Relaxed structures: amorphous Ge18Sb12As8Se62

A learned potential made each cell by melting and quenching, and DFT then relaxed it at 0 K.

A cell of the glass, with its volume free (8 As, 18 Ge, 12 Sb and 62 Se atoms), relaxed in r2SCAN+rVV10:
100
Lattice="14.6556 0 0 0 14.6556 0 0 0 14.6556" pbc="T T T"
Se 6.982 8.09 0.404
Se 6.442 12.613 0.451
Se 3.428 6.297 0.573
Sb 9.011 13.602 0.713
Se 11.135 11.156 0.768
Se 4.086 1.355 0.861
Se 11.718 0.309 1.138
Se 13.974 5.689 1.117
Se 8.076 1.378 1.31
As 12.858 3.561 1.314
Ge 2.963 8.466 1.398
Se 8.2 4.488 1.727
Se 10.45 7.658 1.678
Se 0.609 8.661 1.918
Ge 8.251 6.82 1.983
Sb 5.981 0.246 2.27
Ge 10.175 9.841 2.483
Sb 12.175 12.646 2.716
Se 1.486 12.339 3.041
Se 8.005 10.535 3.151
Sb 2.604 1.205 3.474
Se 2.325 5.027 3.474
Se 3.786 9.136 3.545
Se 13.733 3.089 3.599
Ge 1.56 9.985 3.65
Se 4.933 2.437 3.688
Sb 14.479 5.685 3.685
Se 10.094 13.744 3.826
Ge 3.754 13.244 4.247
Sb 10.949 2.687 4.27
Se 7.551 7.098 4.258
Se 11.519 10.29 4.378
Se 11.109 5.315 4.483
Se 8.172 3.149 4.899
Ge 8.894 5.392 5.247
Sb 9.126 11.629 5.236
Se 13.762 14.113 5.184
Ge 0.809 12.484 5.386
Ge 2.663 4.312 5.725
Se 0.351 10.137 5.671
Se 6.244 11.938 5.805
Se 7.81 0.251 6.133
Se 2.204 1.949 6.071
As 5.058 4.951 6.099
Sb 4.991 1.063 6.319
Sb 5.588 8.903 6.648
Se 2.728 13.013 6.574
Se 11.352 2.225 6.755
Se 0.999 5.559 6.917
Se 8.213 9.018 7.028
Ge 8.682 2.416 7.298
Se 8.424 5.524 7.578
Se 12.255 6.161 7.645
Ge 6.814 13.303 7.64
Sb 13.348 0.056 7.705
Se 5.611 3.203 7.678
Se 4.801 6.621 7.793
Se 10.987 13.723 8.018
Se 11.308 9.711 8.134
Sb 0.073 3.628 8.409
Se 14.289 12.293 8.607
Se 5.147 14.471 8.759
As 10.247 6.126 9.038
Se 5.263 9.923 9.031
Ge 12.009 11.829 8.985
Se 0.522 8.355 9.126
Ge 7.614 10.106 9.053
Se 2.404 2.913 9.325
Se 8.28 12.365 9.297
Ge 13.46 6.807 9.595
Se 10.148 3.974 10.06
Ge 10.789 9.379 10.431
Se 1.956 14.263 10.625
Se 14.297 4.889 10.665
Se 8.514 8.925 10.923
Se 2.369 10.651 11.021
As 1.287 1.836 11.14
As 0.205 9.472 11.234
Se 11.473 11.479 11.283
Se 12.132 7.646 11.432
Sb 0.018 12.967 11.834
Se 12.78 0.158 11.906
Se 4.949 7.823 11.901
As 11.015 4.45 12.284
Se 5.914 0.615 12.436
Ge 3.07 9.071 12.645
Se 3.005 2.409 12.74
As 6.765 13.035 12.708
Se 9.073 13.679 12.742
Se 1.061 7.848 12.858
Se 9.592 6.234 13.093
Se 6.043 4.517 13.2
Se 9.607 2.695 13.271
As 3.746 0.223 13.351
Ge 5.411 6.683 13.939
Ge 8.282 4.497 14.005
Ge 13.452 0.424 14.181
Se 0.491 13.453 14.398
Se 14.462 2.561 14.523
Se 3.641 10.227 14.641

A cell of the glass, with its volume free (8 As, 18 Ge, 12 Sb and 62 Se atoms), relaxed in r2SCAN+rVV10:
100
Lattice="14.5871 0 0 0 14.5871 0 0 0 14.5871" pbc="T T T"
Se 10.958 12.374 0.263
Se 9.587 3.855 0.426
Sb 13.764 12.407 0.731
Se 4.711 8.971 1.109
Se 7.643 6.802 1.218
As 0.7 5.394 1.303
Se 1.82 11.11 1.328
Se 2.711 0.037 1.45
Se 13.425 6.952 1.575
Ge 8.396 2.058 1.794
Se 6.134 3.293 1.769
Se 10.628 9.053 1.825
Se 11.19 0.464 2.094
Ge 11.044 11.283 2.41
Sb 5.789 7.444 2.926
Se 5.17 12.563 2.989
Se 0.001 1.46 3.201
Se 13.245 11.686 3.192
Sb 2.594 12.788 3.326
Sb 5.06 1.711 3.368
Se 3.005 3.358 3.372
Se 11.36 3.811 3.39
Ge 12.312 1.664 3.822
Ge 13.136 6.882 3.94
Se 7.335 9.305 3.971
Se 9.41 12.009 3.955
Ge 9.927 14.316 4.019
Se 7.924 0.851 4.391
Se 3.532 9.525 4.401
Ge 5.577 10.762 4.471
Se 8.069 5.185 4.583
Se 10.864 7.157 4.594
As 1.449 2.422 4.928
Se 14.027 4.94 5.046
Se 14.476 8.524 5.061
Se 2.758 0.46 5.606
Sb 10.467 4.809 5.599
Se 11.513 0.451 5.697
Se 5.441 2.702 6.015
As 6.298 5.017 6.164
Se 2.961 6.183 6.16
Ge 0.617 6.618 6.26
Ge 3.574 8.435 6.529
Se 5.855 11.878 6.539
As 0.953 13.948 6.889
Se 9.085 9.506 7.284
Sb 7.55 1.819 7.355
Se 14.161 1.228 7.534
Se 1.924 9.67 7.641
Se 5.63 8.043 7.655
Ge 6.824 10.089 7.725
Se 9.522 13.311 7.7
As 7.587 4.482 8.231
Se 14.398 6.433 8.488
Se 2.631 3.207 8.753
Ge 9.399 11.238 8.908
Se 6.016 0.777 9.14
Se 12.361 9.234 9.069
Se 2.032 13.832 9.051
Ge 1.152 1.445 9.317
Se 11.125 1.873 9.253
Ge 1.219 8.137 9.346
Ge 10.685 14.176 9.589
Se 5.789 4.71 9.773
Ge 4.67 2.591 9.883
Se 7.171 11.075 9.877
Se 12.746 13.098 9.873
As 11.018 7.745 10.413
Se 4.092 10.539 10.395
Se 2.98 7.234 10.659
Sb 11.408 10.964 10.683
Se 0.454 9.66 10.944
Se 12.328 4.555 11.05
Ge 12.398 2.22 11.24
Sb 8 8.26 11.309
Se 9.109 13.749 11.339
Se 0.169 1.649 11.478
Se 8.476 2.87 11.611
Sb 4.342 12.809 11.57
As 2.695 9.304 11.924
Se 4.058 1.875 12.078
Sb 1.158 4.77 12.337
Se 12.571 7.628 12.313
Se 5.743 7.197 12.392
Se 1.886 12.946 12.504
Ge 9.328 1.032 12.83
Se 9.264 6.367 12.798
Se 3.492 3.923 13.123
Se 11.713 1.178 13.234
Se 7.914 9.942 13.32
As 7.908 4.393 13.433
Sb 11.796 5.342 13.459
Sb 11.209 9.78 13.895
Se 5.142 12.124 13.971
Se 1.825 6.6 14.131
Se 13.788 10.17 14.083
Ge 6.5 8.264 14.334
Se 14.306 3.756 14.371
Se 7.995 0.299 14.576
Ge 2.958 12.725 14.583

A cell of the glass, with its volume free (8 As, 18 Ge, 12 Sb and 62 Se atoms), relaxed in r2SCAN+rVV10:
100
Lattice="14.5214 0 0 0 14.5214 0 0 0 14.5214" pbc="T T T"
Se 7.034 12.803 0.071
Se 6.215 8.141 0.669
Se 10.559 13.907 0.897
Se 13.971 6.437 0.988
Ge 13.729 4.126 1.27
Se 2.661 8.244 1.281
Se 9.947 7.045 1.437
Ge 3.137 11.996 1.407
As 8.382 2.874 1.475
Se 11.471 3.344 1.499
Se 5.987 2.555 1.603
Se 2.835 14.299 1.938
Se 0.957 11.235 1.972
Se 13.421 0.119 2.209
Ge 4.668 8.945 2.348
Se 3.225 4.609 2.547
Ge 10.618 5.177 2.701
Se 12.748 9.402 2.833
As 8.6 10.51 2.881
Ge 0.769 13.459 2.863
Se 4.749 11.205 2.967
Sb 9.336 13.133 3.074
Ge 13.55 7.221 3.182
Se 0.099 3.223 3.26
Sb 5.523 5.617 3.253
Se 8.627 4.088 3.534
Sb 10.366 8.577 3.547
Ge 1.51 4.938 4.116
Se 11.565 12.324 4.263
Se 5.039 7.89 4.412
Se 12.04 5.865 4.472
Se 0.994 7.259 4.466
Se 6.545 13.348 4.936
Sb 12.787 0.089 5.003
Se 3.494 1.216 5.128
Sb 6.122 1.415 5.289
Se 8.219 10.394 5.284
Se 0.552 13.342 5.251
Se 5.558 4.515 5.605
Se 9.496 1.347 5.771
Se 8.78 6.456 6.022
Se 1.696 4.005 6.269
Se 11.887 8.981 6.614
Sb 10.415 11.218 6.591
As 3.551 5.461 6.683
Se 3.459 12.217 6.901
Ge 3.511 0.097 7.169
Ge 6.777 13.161 7.249
Sb 9.844 4.393 7.373
Ge 10.075 7.748 7.514
Ge 10.223 0.315 7.683
Se 12.348 13.867 7.761
Se 5.783 0.802 7.902
Se 14.456 6.595 8.098
Se 5.33 11.515 8.136
Sb 1.156 8.83 8.341
Se 8.504 9.33 8.431
As 6.352 5.752 8.483
Se 8.731 13.065 8.542
As 4.374 4.153 8.6
Se 3.745 8.377 8.647
Se 7.681 3.77 8.665
Se 1.992 0.908 8.768
Se 10.772 6.198 9.134
Se 10.059 1.919 9.493
Se 13.381 3.448 10.207
Se 2.885 4.964 10.241
Sb 13.761 7.847 10.27
Se 10.984 10.881 10.371
Se 1.231 11.883 10.424
Ge 2.506 13.862 10.515
Ge 4.058 7.015 10.553
As 9.268 9.2 10.729
As 12.068 1.45 10.776
Se 6.379 6.54 10.772
Se 4.849 13.498 10.859
Se 7.223 10.38 11.402
Se 9.188 13.715 11.976
Sb 9.692 4.131 12.058
Se 0.557 6.429 12.068
Se 5.87 2.105 12.164
Ge 13.529 4.661 12.239
Se 3.408 8.482 12.272
Se 1.893 0.477 12.496
Ge 11.906 11.102 12.575
Se 12.761 13.285 12.752
Se 11.043 2.066 12.89
Se 11.502 5.798 12.858
Ge 8.395 11.71 12.948
Se 13.778 9.765 13.042
Sb 0.618 12.116 13.004
Sb 4.376 14.301 13.312
Se 4.05 5.044 13.639
Se 3.771 11.622 13.717
Se 0.032 3.159 13.813
Ge 5.913 3.588 13.883
Se 10.109 10.422 14.01
As 8.63 0.123 14.131
Ge 4.193 7.371 14.207
Se 8.094 4.716 14.255

A cell of the glass, with its volume free (8 As, 18 Ge, 12 Sb and 62 Se atoms), relaxed in r2SCAN+rVV10:
100
Lattice="14.5883 0 0 0 14.5883 0 0 0 14.5883" pbc="T T T"
Se 10.44 7.296 0.039
As 8.012 12.23 0.143
Sb 5.635 1.207 0.224
Ge 6.603 8.771 0.608
Se 2.125 12.235 0.585
As 13.181 10.861 1.229
Ge 4.377 11.715 1.167
Se 0.988 3.383 1.252
Se 8.262 10.247 1.417
As 9.901 4.46 1.553
Ge 9.907 0.859 1.668
Se 5.235 3.315 1.718
Se 4.538 9.418 1.695
Se 7.246 6.78 1.764
Se 12.226 1.351 1.917
Se 8.386 2.637 2.123
Ge 1.066 6.977 2.123
Ge 3.028 3.774 2.398
Se 11.644 9.63 2.604
Se 3.249 6.154 2.657
Se 4.672 13.538 2.672
Se 13.919 12.53 2.869
Se 1.06 9.196 2.968
Se 9.801 13.567 3.14
Se 13.784 6.063 3.253
Ge 12.162 14.044 3.372
Sb 13.434 8.509 4.203
Se 2.724 2.708 4.483
Ge 5.266 12.885 4.877
Se 7.228 11.588 4.984
Se 7.306 4.888 5.117
Se 9.693 2.009 5.36
Se 5.309 8.035 5.425
Se 12.816 0.306 5.473
Sb 1.731 4.908 5.463
Se 5.428 0.424 5.836
Se 3.685 11.39 5.826
Se 8.902 8.469 6.026
Se 11.632 6.064 6.051
Se 14.423 11.497 6.079
Ge 7.132 6.889 6.333
Se 10.374 11.955 6.359
Se 14.449 3.516 6.65
Sb 7.989 0.154 6.663
Ge 12.538 12.863 6.661
Sb 8.949 3.823 6.828
Sb 5.834 10.233 6.766
Se 0.396 7.365 7.169
Se 3.426 4.928 7.506
Ge 13.468 5.481 7.459
Ge 10.421 7.503 7.565
Se 2.031 13.977 8.113
Se 7.144 2.23 8.22
Ge 0.471 12.192 8.256
Ge 2.265 6.684 8.53
Se 12 8.948 8.502
Se 7.07 6.284 8.693
Se 10.307 0.343 8.766
Se 7.204 13.054 8.782
Se 3.927 8.366 8.894
Sb 9.664 12.289 8.93
Se 13.037 13.233 8.963
As 9.382 5.912 9.194
Se 8.285 9.669 9.497
Se 12.69 5.044 9.642
Se 0.574 10.215 9.566
Se 4.158 11.879 9.749
Se 3.203 2.365 10.157
As 0.397 4.257 10.204
Ge 2.825 10.008 10.202
Sb 8.326 0.966 10.281
Sb 1.604 0.283 10.517
Se 1.444 6.35 10.717
Sb 10.885 9.617 10.777
Se 9.644 3.144 11.203
Se 9.637 7.307 11.267
Sb 6.804 10.469 11.492
As 3.678 13.414 11.576
Se 12.394 0.645 12.059
Se 14.446 12.281 12.192
Ge 3.911 2.656 12.395
Se 12.832 8.573 12.394
Se 14.51 3.557 12.467
Se 2.765 9.633 12.526
Se 6.267 2.492 12.596
As 11.648 6.553 12.65
Se 8.898 11.627 12.553
Ge 2.132 11.905 12.828
Se 6.565 8.209 12.925
Ge 10.67 2.013 12.978
Se 3.621 4.856 13.249
Se 3.134 0.974 13.893
Ge 1.374 4.757 13.928
Se 5.724 12.316 13.874
Se 9.247 0.391 14.003
Sb 13.534 13.957 14.042
Se 0.69 6.989 14.36
Se 11.506 3.696 14.469
As 8.53 5.8 14.545
Se 11.621 12.24 14.567

A cell of the glass, with its volume free (8 As, 18 Ge, 12 Sb and 62 Se atoms), relaxed in r2SCAN+rVV10:
100
Lattice="14.3913 0 0 0 14.3913 0 0 0 14.3913" pbc="T T T"
Se 0.906 10.445 0.082
Se 4.262 5.753 0.191
Se 7.585 7.363 0.379
Se 10.924 8.963 0.552
Se 4.656 9.828 0.709
Se 13.664 6.647 0.768
Se 7.972 11.374 0.807
Ge 7.901 2.536 0.971
Se 14.378 1.173 1.054
Se 10.23 2.827 1.087
Ge 5.383 7.576 1.175
Se 3.742 1.115 1.394
Ge 8.683 9.254 1.353
Se 7.252 0.314 1.523
Sb 13.499 3.716 1.565
Ge 2.493 9.838 1.738
As 11.527 12.317 1.975
Ge 12.061 7.726 2.207
Se 1.559 4.198 2.331
Ge 1.756 1.853 2.462
Se 6.523 3.722 2.504
Se 2.094 7.669 2.602
Ge 5.616 1.518 2.764
Sb 14.024 13.077 2.844
Se 11.744 0.059 3.254
Se 13.213 9.475 3.328
Se 2.872 11.662 3.252
Se 5.309 7.141 3.5
As 7.739 6.846 3.612
Se 10.922 6.202 3.66
Se 8.483 9.139 3.692
Ge 0.583 8.225 4.353
Se 9.071 12.388 4.614
Se 1.541 0.914 4.659
Se 9.073 1.512 4.819
Se 5.368 0.897 5.021
Se 14.219 6.179 5.19
As 3.439 2.361 5.289
Se 13.912 12.1 5.303
Se 12.618 2.806 5.386
Ge 1.772 11.384 5.356
As 10.55 14.096 5.437
Ge 12.002 6.978 5.719
Se 5.454 9.709 5.75
Sb 6.787 4.31 6.017
Se 4.349 5.283 6.011
Se 7.912 6.684 6.045
Se 1.677 9.183 6.193
Se 11.56 9.258 6.179
Sb 10.285 3.311 6.329
As 8.6 11.162 6.666
Se 3.048 12.754 6.838
Sb 0.043 2.681 7.331
Ge 4.75 11.199 7.435
Se 3.434 1.974 7.654
Se 11.479 6.048 7.813
Sb 5.527 8.026 7.753
Se 6.786 12.535 7.792
Se 14.215 0.138 7.977
Se 10.26 12.029 8.127
Sb 7.733 1.345 8.216
Se 10.285 1.732 8.392
Se 1.579 5.525 8.428
Sb 3.975 4.478 8.491
Se 7.197 3.943 8.581
Sb 11.372 8.623 8.708
Se 7.732 8.883 8.923
Se 13.893 9.226 8.966
Se 3.996 9.756 9.121
Se 13.096 3.234 9.541
Ge 8.355 12.143 9.933
Se 4.369 0.049 10.055
Ge 13.599 0.956 10.104
Se 8.124 0.364 10.641
Se 1.387 11.895 10.597
Sb 1.345 5.232 11.018
As 6.791 8.793 11.145
Se 11.907 14.089 11.067
Se 6.56 6.338 11.212
Se 13.106 6.967 11.201
Ge 2.414 13.888 11.319
As 13.979 9.304 11.38
Se 2.723 7.467 11.468
Se 1.054 1.39 11.582
Se 3.657 3.867 11.611
Se 6.122 11.63 11.911
Se 8.972 9.217 12.016
Se 12.114 10.582 12.023
Ge 4.442 6.022 12.229
Sb 5.874 14.187 12.156
Sb 2.8 10.787 12.614
Ge 8.564 11.582 12.753
Ge 13.241 12.776 12.789
Se 7.593 3.244 13.136
As 10.056 3.313 13.092
Se 10.097 5.738 13.124
Ge 12.447 5.857 13.22
Se 13.35 3.653 13.309
Se 3.232 13.266 13.478
Se 11.272 13.354 14.261

A cell of the glass, with its volume free (8 As, 18 Ge, 12 Sb and 62 Se atoms), relaxed in r2SCAN+rVV10:
100
Lattice="14.5077 0 0 0 14.5077 0 0 0 14.5077" pbc="T T T"
As 9.608 2.263 0.142
Se 6.639 12.146 0.39
Sb 12.895 8.714 0.866
Se 10.572 13.257 0.898
Se 13.178 2.128 1.035
Se 2.263 3.351 1.552
Ge 8.157 13.837 1.588
Ge 9.992 7.251 1.719
Ge 7.006 4.926 1.775
Se 3.539 7.043 1.836
Se 7.616 7.272 1.91
Se 2.67 13.305 1.864
Sb 2.489 10.77 2.099
Se 8.956 3.669 2.181
Se 13.545 6.566 2.229
Se 10.792 9.417 2.268
Se 14.312 10.705 2.346
Sb 13.169 0.026 2.643
As 11.45 5.471 2.723
Ge 3.386 4.901 2.892
Se 6.273 0.614 3.253
Sb 0.342 3.413 3.415
Se 6.374 11.036 3.416
Se 5.6 4.353 3.62
Se 0.737 0.884 3.979
Se 11.376 1.113 4.237
Ge 6.097 13.153 4.547
Sb 4.067 1.367 4.56
As 13.636 11.511 4.593
As 9.287 12.134 4.737
Se 2.085 4.805 4.869
Se 3.408 8.523 4.897
Se 11.145 6.269 5.002
As 6.953 9.344 5.068
Se 3.889 13.355 5.271
Sb 8.71 5.483 5.452
Se 9.239 9.839 5.517
Se 14.323 7.901 5.617
As 12.514 9.434 5.553
Se 1.096 11.606 5.87
Ge 1.602 9.311 6.234
Se 11.185 12.605 6.158
Se 7.757 13.19 6.243
Se 9.192 3.061 6.283
Sb 12.865 0.8 6.375
Se 13.496 3.384 6.377
Se 5.481 2.351 6.597
Se 4.985 5.979 6.935
Ge 4.467 8.325 7.018
Se 2.017 0.886 7.055
Se 6.138 9.979 7.227
Se 8.778 6.794 7.706
Sb 1.16 3.26 7.807
Se 12.624 9.798 7.912
Ge 4.108 1.247 8.13
As 10.818 11.412 8.219
Se 2.657 9.096 8.373
Ge 6.744 5.915 8.546
Se 5.268 13.745 8.536
Ge 9.078 2.978 8.633
As 11.544 0.758 8.879
Se 9.123 0.653 9.035
Se 11.151 3.922 9.445
Se 12.171 13.017 9.433
Se 7.084 3.825 9.629
Se 14.307 2.095 9.713
Se 0.55 6.159 9.675
Se 3.634 2.491 10.146
Se 5.685 7.216 10.185
Se 11.383 7.268 10.449
Se 1.937 13.393 10.412
Ge 4.327 13.354 10.642
Ge 1.701 1.235 10.783
Sb 2.197 7.368 11.323
Ge 13.429 6.484 11.374
Se 5.166 11.29 11.404
Se 8.431 9.222 11.597
Ge 11.366 3.358 11.774
Se 8.829 12.855 11.863
Se 5.339 0.29 12.231
Se 11.824 1.033 12.211
Sb 7.232 7.006 12.244
Ge 10.635 8.635 12.233
Se 0.041 8.16 12.615
Ge 6.609 12.801 12.644
Se 13.213 4.519 12.717
Se 11.822 10.609 12.65
Se 9.234 3.732 12.762
Se 2.684 5.277 12.795
Se 1.464 1.764 13.096
Se 5.291 8.268 13.45
Ge 13.776 0.9 13.592
Sb 2.188 13.05 13.806
Sb 9.561 11.408 13.942
Se 14.04 13.09 13.896
Se 10.873 6.954 13.971
Se 2.173 10.405 14.069
Ge 4.291 6.26 14.227
Se 5.822 4.411 14.283
Se 7.596 1.124 14.42
